Relaxed surfaces of Gd2Sc3Rb5O10 (Cmcm)

Miller indices refer to the conventional cell with roughly a = 16.8 Å, b = 5.8 Å, c = 12.8 Å. A slab's termination, or an adsorbate's site, needn't be the most stable one. Unless it was free, the lattice is the bulk crystal's, which may come from another functional.

A (011) slab (16 Gd, 80 O, 40 Rb and 24 Sc atoms), relaxed in r2SCAN+rVV10:
160
Lattice="14.0831 0 0 0 16.7494 0 0 0 26.7111" pbc="T T F"
Rb 5.577 0.002 7.751
O 8.223 0.002 8.234
O 8.952 3.543 8.178
O 8.953 13.21 8.179
Rb 6.121 6.658 8.374
O 8.773 6.726 8.361
O 8.773 10.027 8.361
Rb 6.121 10.095 8.374
Rb 6.14 3.261 8.562
Rb 6.141 13.492 8.562
Rb 13.198 0.002 8.701
O 3.84 8.376 9.014
O 3.683 1.619 9.116
O 3.749 4.796 9.059
O 3.749 11.957 9.059
O 3.683 15.134 9.116
Gd 9.222 1.666 9.256
Gd 9.222 15.087 9.257
Sc 9.179 5.053 9.416
Gd 2.494 6.624 9.445
Sc 9.148 8.376 9.402
Gd 2.494 10.129 9.445
Sc 9.179 11.7 9.416
Sc 2.527 0.002 9.646
Sc 2.511 3.276 9.617
Rb 12.897 3.266 9.638
Rb 12.896 6.655 9.614
Rb 12.896 10.098 9.613
Sc 2.511 13.477 9.617
Rb 12.897 13.486 9.638
O 1.025 1.637 9.791
O 0.942 8.376 9.805
O 1.025 15.116 9.791
O 10.724 0.003 9.93
O 0.974 4.87 9.883
O 0.974 11.883 9.883
O 7.557 4.882 10.648
O 7.521 8.376 10.621
O 7.557 11.871 10.648
O 10.123 6.714 10.692
O 10.123 10.039 10.692
O 7.666 1.64 10.846
O 10.005 3.448 10.81
O 10.005 13.305 10.811
O 7.666 15.113 10.846
Rb 5.035 1.709 11.51
Rb 5.035 15.044 11.51
O 2.697 0.002 11.647
O 2.631 3.426 11.626
Rb 4.974 5.046 11.598
O 2.566 6.686 11.627
Rb 4.94 8.377 11.603
O 2.566 10.067 11.627
Rb 4.974 11.707 11.598
O 2.631 13.328 11.626
Sc 8.293 3.316 12.027
Sc 1.178 5.022 12.015
Gd 8.23 6.625 12.003
Sc 1.187 8.377 11.954
Gd 8.23 10.127 12.004
Sc 1.178 11.732 12.014
Sc 8.292 13.436 12.027
Sc 8.053 0.002 12.132
Gd 1.145 1.7 12.111
Gd 1.145 15.053 12.111
Rb 11.547 1.621 12.293
O 13.935 6.69 12.278
O 13.935 10.063 12.278
Rb 11.547 15.133 12.293
Rb 11.537 5.021 12.438
Rb 11.55 8.377 12.382
Rb 11.537 11.732 12.438
O 13.858 3.46 12.507
O 13.858 13.293 12.507
O 13.831 0.002 12.672
O 6.421 0.002 13.265
O 8.889 1.613 13.27
O 6.48 3.45 13.313
O 6.48 13.303 13.314
O 8.889 15.14 13.27
O 8.801 4.928 13.398
O 6.392 6.765 13.442
O 8.86 8.376 13.446
O 6.392 9.988 13.442
O 8.801 11.825 13.398
O 1.451 8.377 14.04
O 1.423 4.919 14.204
O 1.423 11.834 14.204
Rb 3.731 0.002 14.33
Rb 3.745 3.357 14.274
Rb 3.745 13.396 14.273
O 1.346 1.688 14.433
Rb 3.734 6.758 14.418
Rb 3.734 9.995 14.418
O 1.346 15.065 14.433
Gd 0.053 6.678 14.6
Sc 7.229 8.376 14.579
Gd 0.053 10.075 14.6
Gd 7.051 1.753 14.708
Sc 0.02 3.357 14.697
Sc 6.989 5.062 14.684
Sc 6.989 11.691 14.684
Sc 0.02 13.396 14.697
Gd 7.051 15 14.708
Sc 0.011 0.002 14.757
Rb 10.341 0.002 15.108
O 12.715 1.692 15.085
Rb 10.307 3.332 15.113
O 12.651 4.953 15.085
O 12.584 8.377 15.065
O 12.65 11.8 15.085
Rb 10.307 13.421 15.113
O 12.715 15.061 15.085
Rb 10.247 6.67 15.201
Rb 10.246 10.083 15.201
O 5.276 4.931 15.9
O 7.615 6.738 15.865
O 7.615 10.015 15.865
O 5.276 11.822 15.901
O 5.158 1.665 16.019
O 5.158 15.088 16.019
O 7.76 0.002 16.091
O 7.724 3.496 16.063
O 7.724 13.257 16.063
O 0.224 3.508 16.829
O 4.557 8.377 16.781
O 0.224 13.245 16.829
O 0.256 0.002 16.906
O 0.173 6.741 16.92
O 0.173 10.012 16.92
Rb 2.385 1.723 17.098
Rb 2.384 5.111 17.073
Sc 12.77 5.103 17.094
Sc 12.754 8.377 17.065
Rb 2.384 11.641 17.073
Sc 12.77 11.65 17.094
Rb 2.385 15.03 17.098
Sc 6.133 0.002 17.309
Gd 12.788 1.754 17.266
Sc 6.102 3.325 17.295
Sc 6.102 13.428 17.295
Gd 12.788 14.999 17.266
Gd 6.059 6.713 17.454
Gd 6.06 10.041 17.455
O 11.598 6.759 17.595
O 11.598 9.994 17.595
O 11.441 0.002 17.697
O 11.532 3.582 17.652
O 11.532 13.171 17.652
Rb 2.083 8.377 18.01
Rb 9.14 5.117 18.149
Rb 9.141 11.636 18.149
Rb 9.16 1.72 18.337
Rb 9.16 15.032 18.338
O 6.508 1.653 18.35
O 6.508 15.1 18.35
O 6.328 4.836 18.533
O 7.058 8.376 18.477
O 6.329 11.918 18.533
Rb 9.704 8.377 18.96

A (512) slab (16 Gd, 80 O, 40 Rb and 24 Sc atoms), relaxed in r2SCAN+rVV10:
160
Lattice="15.5936 0 0 7.2028 15.1381 0 0 0 26.637" pbc="T T F"
Rb 19.185 13.126 7.933
Rb 15.01 4.001 8.125
O 7.878 15.056 8.147
O 3.38 5.634 8.197
O 4.936 8.918 8.193
O 5.896 11.921 8.28
O 1.734 2.906 8.399
Rb 13.666 0.932 8.538
Rb 16.549 6.988 8.498
Rb 17.996 10.016 8.524
O 10.824 0.522 8.992
O 13.757 6.652 8.961
O 16.488 12.412 8.979
O 12.215 3.335 9.089
O 15.135 9.515 9.219
Gd 7.366 13.236 9.241
Sc 1.533 1.187 9.394
Sc 2.946 4.143 9.397
Gd 11.851 5.536 9.389
Gd 4.517 7.115 9.356
Sc 5.801 10.242 9.362
Rb 7.096 4.007 9.498
Rb 10.056 10.078 9.499
Rb 11.46 13.115 9.499
Gd 16.112 14.586 9.463
Rb 5.631 1.02 9.647
Sc 10.418 2.44 9.568
Rb 8.525 7.129 9.639
Sc 13.358 8.553 9.594
Sc 14.758 11.508 9.583
O 9.709 4.576 9.712
O 12.718 10.677 9.708
O 8.329 1.682 9.869
O 11.222 7.737 9.859
O 14.016 13.637 9.883
O 7.469 11.213 10.524
O 3.173 2.21 10.575
O 15.65 1.72 10.683
O 17.206 4.971 10.678
O 18.587 7.85 10.74
O 19.949 10.75 10.685
O 21.515 14.032 10.674
O 4.462 5.22 10.803
O 5.949 8.345 10.796
O 8.829 14.422 10.76
Rb 13.384 2.894 11.542
Rb 14.836 5.955 11.52
Rb 17.712 11.998 11.526
Rb 19.147 15.007 11.515
O 10.49 2.32 11.579
O 11.986 5.527 11.575
O 13.384 8.397 11.608
Rb 16.308 8.956 11.598
O 14.911 11.593 11.591
O 16.22 14.551 11.645
Sc 8.495 1.525 12.006
Gd 1.463 3.056 11.986
Gd 9.927 4.541 12.032
Sc 2.901 6.054 12.023
Sc 11.377 7.569 11.988
Sc 4.344 9.067 12.012
Gd 12.853 10.63 12.019
Gd 21.337 12.104 11.989
Sc 14.259 13.637 12.014
Sc 7.224 15.119 11.992
O 6.592 0.577 12.3
O 10.819 9.611 12.318
Rb 9.454 12.232 12.341
Rb 3.694 0.086 12.368
Rb 5.138 3.129 12.383
Rb 6.557 6.143 12.418
O 9.442 6.737 12.431
Rb 8.002 9.175 12.369
O 7.917 3.54 12.461
O 12.328 12.807 12.458
O 4.163 7.303 13.25
O 13.951 0.677 13.273
O 1.272 1.172 13.294
O 15.406 3.887 13.343
O 16.838 6.769 13.309
O 18.355 9.923 13.289
O 5.525 10.273 13.347
O 7.043 13.428 13.327
O 2.727 4.381 13.363
O 19.717 12.893 13.387
O 8.76 1.518 14.176
O 11.552 7.389 14.178
O 14.438 13.46 14.206
Rb 17.323 14.053 14.218
Rb 11.54 1.93 14.253
O 10.086 4.481 14.336
Rb 12.984 4.972 14.268
Rb 14.426 7.965 14.296
O 13.061 10.585 14.319
Rb 15.879 11.021 14.268
Gd 6.751 0.517 14.604
Sc 8.183 3.533 14.63
Sc 16.657 5.077 14.644
Sc 9.621 6.559 14.622
Gd 18.137 8.093 14.647
Gd 11.028 9.566 14.617
Sc 19.537 11.129 14.624
Sc 12.503 12.627 14.648
Sc 20.979 14.142 14.613
Gd 15.215 2.002 14.651
O 7.66 5.645 14.991
O 8.969 8.603 15.046
Rb 7.572 11.24 15.038
O 10.496 11.799 15.029
Rb 3.294 2.164 15.094
O 6.188 2.738 15.057
Rb 4.734 5.19 15.121
Rb 6.168 8.198 15.11
Rb 9.044 14.242 15.116
O 11.894 14.669 15.061
O 17.931 11.851 15.841
O 19.419 14.977 15.833
O 15.052 5.774 15.877
O 20.887 12.346 15.897
O 15.065 0.088 15.959
O 16.621 3.338 15.954
O 17.959 6.164 15.962
O 19.525 9.446 15.952
O 13.505 2.848 16.061
O 16.412 8.983 16.113
O 8.348 3.376 16.767
O 9.864 6.559 16.753
O 12.659 12.459 16.778
O 6.969 0.482 16.924
O 11.162 9.519 16.929
Rb 11.047 4.038 16.99
Sc 10.522 11.643 17.043
Rb 15.355 13.067 16.998
Rb 9.581 1.051 17.138
Sc 6.259 2.618 17.068
Rb 12.42 7.081 17.138
Sc 9.122 8.688 17.054
Rb 13.824 10.118 17.137
Sc 13.731 0.915 17.24
Sc 15.145 3.871 17.242
Gd 7.769 5.61 17.173
Gd 12.029 14.66 17.248
Sc 18.08 9.954 17.275
Gd 19.363 13.081 17.281
Gd 16.515 6.96 17.396
O 8.746 10.681 17.417
O 4.462 1.723 17.547
O 5.854 4.536 17.644
O 7.393 7.784 17.658
O 10.123 13.545 17.675
Rb 3.012 4.126 18.098
Rb 5.885 10.18 18.113
Rb 7.331 13.209 18.138
O 14.942 2.153 18.237
O 17.986 8.274 18.356
O 18.945 11.278 18.443
O 20.499 14.563 18.44
Rb 1.667 1.058 18.509
O 16.003 5.14 18.49
Rb 4.697 7.07 18.706

A (312) slab (12 Gd, 60 O, 30 Rb and 18 Sc atoms), relaxed in r2SCAN+rVV10:
120
Lattice="12.0856 0 0 -3.7091 15.1461 0 0 0 27.6503" pbc="T T F"
Rb 9.663 0.374 7.635
O 9.079 2.839 8.198
O 5.553 1.797 8.834
Rb 2.287 14.338 8.847
Rb -1.051 13.678 8.905
O 4.447 10.177 8.971
Rb 0.178 6.621 9.238
O 1.101 11.776 9.195
Sc 2.6 10.424 9.405
O 2.567 1.09 9.511
Sc 10.542 2.973 9.504
Gd 7.408 2.407 9.74
O 1.439 8.856 9.769
Gd -0.476 10.19 9.935
O 10.956 1.086 9.986
O 0.177 3.833 10.022
Rb 8.849 6.309 10.014
O -2.364 11.337 9.979
Sc 4.258 1.757 10.35
O -1.864 8.482 10.385
Rb 7.939 13.48 10.367
O 7.924 0.527 10.731
Sc 8.463 9.879 10.705
Rb 5.476 5.896 10.764
O 7.101 8.165 10.828
Gd 1.009 1.714 10.87
Gd 5.189 9.485 10.941
O 9.303 3.196 11.018
O 6.817 11.019 10.953
Rb 4.7 13.009 11.091
O 4.825 0.126 11.389
Rb 2.29 5.252 11.434
O 3.062 10.519 11.372
O 6.017 2.736 11.487
O 3.691 7.663 11.722
Sc 9.782 1.201 11.868
O 2.901 2.461 11.943
Sc 1.922 8.788 11.877
Rb 1.361 12.635 11.914
O 0.006 10.026 12.043
O -2.409 14.91 12.149
O 0.457 7.255 12.252
Rb -0.972 4.781 12.355
Sc 6.523 0.828 12.484
Sc -1.355 8.39 12.501
O 8.997 9.703 12.627
Rb -1.846 12.249 12.611
O 6.554 14.473 12.733
O 11.516 1.835 12.824
Rb 7.862 4.306 13.005
O 9.393 6.803 13.01
Gd 3.254 0.449 13.109
Gd 7.423 8.042 13.147
O 8.34 1.486 13.387
O 5.519 9.239 13.387
Rb 7.02 11.758 13.47
O 3.158 14.089 13.459
Rb 4.658 3.881 13.626
O 5.982 6.356 13.656
Sc 0 0.005 13.822
Sc 4.188 7.578 13.822
O 2.395 8.8 13.989
Rb 3.718 11.276 14.017
O 5.218 1.067 14.186
Rb 1.357 3.397 14.173
O 2.858 5.916 14.258
O 0.037 13.67 14.258
Gd 0.954 7.113 14.497
Gd 5.123 14.706 14.536
O -1.016 8.353 14.634
Rb 0.514 10.851 14.637
O -3.14 13.321 14.821
O 1.822 0.683 14.911
Rb 10.222 2.907 15.031
O -0.62 5.453 15.017
Sc 9.732 6.766 15.143
Sc 1.854 14.328 15.161
Rb 9.349 10.374 15.288
O 7.92 7.901 15.392
O 10.786 0.246 15.497
O 8.37 5.129 15.602
Rb 7.016 2.521 15.728
O 5.475 12.695 15.701
Sc 6.454 6.368 15.767
Sc -1.406 13.954 15.776
O 4.686 7.493 15.923
Rb 6.087 9.904 16.209
O 2.36 12.419 16.158
O 5.315 4.637 16.271
O 3.552 15.03 16.257
Rb 3.677 2.147 16.552
O -0.926 11.96 16.627
O 1.559 4.136 16.69
Gd 3.187 5.671 16.703
O 1.276 6.99 16.817
Gd 7.367 13.441 16.774
Sc -0.086 5.277 16.939
Rb 2.9 9.261 16.876
O 0.453 14.629 16.913
Rb 0.438 1.675 17.276
O 10.241 6.673 17.26
Sc 4.118 13.399 17.294
Rb -0.472 8.845 17.629
O 8.2 11.321 17.622
O 10.741 3.818 17.664
Gd 8.853 4.965 17.708
O -2.58 14.069 17.658
O 6.937 6.299 17.876
Gd 0.968 12.749 17.904
Sc -2.165 12.182 18.14
O 5.81 14.062 18.134
Sc 5.776 4.73 18.238
O 7.275 3.378 18.448
Rb 8.199 8.534 18.404
Rb 9.425 1.475 18.729
O 3.929 4.972 18.673
Rb 6.087 0.818 18.798
O 2.822 13.36 18.811
O -0.703 12.317 19.447
Rb -1.287 14.782 20.007

A (100) slab (8 Gd, 40 O, 20 Rb and 12 Sc atoms), relaxed in r2SCAN+rVV10 with the first 32 atoms held:
80
Lattice="5.8091 0 0 0 12.8292 0 0 0 30.98" pbc="T T F"
Gd 2.905 0 12.935
Gd 2.905 6.415 12.935
O 0.871 1.103 12.986
Rb 4.851 3.207 12.955
O 0.871 5.311 12.986
O 4.938 7.518 12.986
Rb 0.959 9.622 12.955
O 4.938 11.726 12.986
Sc 0 0 14.655
O 3.966 1.14 14.655
Rb 1.9 3.207 14.655
O 3.966 5.275 14.655
Sc 0 6.415 14.655
O 1.843 7.554 14.655
Rb 3.909 9.622 14.655
O 1.843 11.69 14.655
O 0.871 1.103 16.325
O 0.871 5.311 16.325
O 4.938 7.518 16.325
O 4.938 11.726 16.325
Gd 2.905 0 16.375
Rb 4.851 3.207 16.356
Gd 2.905 6.415 16.375
Rb 0.959 9.622 16.356
Sc 0 0 17.998
Rb 1.945 3.207 18.005
Sc 0 6.415 17.998
Rb 3.864 9.622 18.005
O 3.931 1.101 18.124
O 3.931 5.313 18.124
O 1.878 7.516 18.124
O 1.878 11.728 18.124
Rb 2.347 3.207 7.438
Rb 3.462 9.622 7.438
O 3.911 1.141 8.128
O 3.911 5.274 8.128
O 1.898 7.556 8.128
O 1.898 11.688 8.128
Gd 0 0 8.175
Gd 0 6.415 8.175
Sc 2.905 0 9.545
Sc 2.905 6.415 9.545
Rb 4.925 3.207 9.613
Rb 0.884 9.622 9.613
O 1.021 1.123 9.675
O 1.021 5.292 9.675
O 4.788 7.537 9.675
O 4.788 11.707 9.675
O 3.969 1.069 11.229
Rb 2 3.207 11.186
O 3.969 5.346 11.229
O 1.84 7.483 11.229
Rb 3.809 9.622 11.186
O 1.84 11.76 11.229
Sc 0 0 11.401
Sc 0 6.415 11.401
Sc 2.905 0 19.588
O 1.021 1.085 19.576
O 1.021 5.329 19.576
Sc 2.905 6.415 19.588
O 4.788 7.5 19.576
O 4.788 11.744 19.576
Rb 4.893 3.207 19.773
Rb 0.916 9.622 19.773
O 3.799 1.115 21.279
O 3.799 5.3 21.279
O 2.01 7.53 21.279
O 2.01 11.714 21.279
Gd 0 0 21.426
Rb 2.027 3.207 21.422
Gd 0 6.415 21.426
Rb 3.782 9.622 21.422
Sc 2.905 0 22.649
Sc 2.905 6.415 22.648
O 1.269 1.073 23.049
O 1.269 5.342 23.049
O 4.541 7.487 23.049
O 4.54 11.757 23.049
Rb 5.707 3.206 24.053
Rb 0.102 9.623 24.053
